Relaxed crystal structures

Mg2NiMnO4 (P4/mmm), relaxed in r2SCAN+U:
{"group": "P4/mmm", "cell": {"a": 4.269, "c": 4.264}, "sites": [["Mn", "1a", 0, 0, 0], ["Ni", "1c", 0.5, 0.5, 0], ["Mg", "2e", 0, 0.5, 0.5], ["O", "2f", 0, 0.5, 0], ["O", "1b", 0, 0, 0.5], ["O", "1d", 0.5, 0.5, 0.5]]}

MgNiCrO4 (P4122), relaxed in r2SCAN+U:
{"group": "P4_122", "cell": {"a": 5.873, "c": 8.344}, "sites": [["Ni", "4a", 0, 0.2542, 0], ["Cr", "4b", 0.5, 0.2498, 0], ["Mg", "4c", 0.2489, 0.2489, 0.375], ["O", "8d", 0.9701, 0.7323, 0.256], ["O", "8d", 0.5163, 0.2665, 0.2352]]}
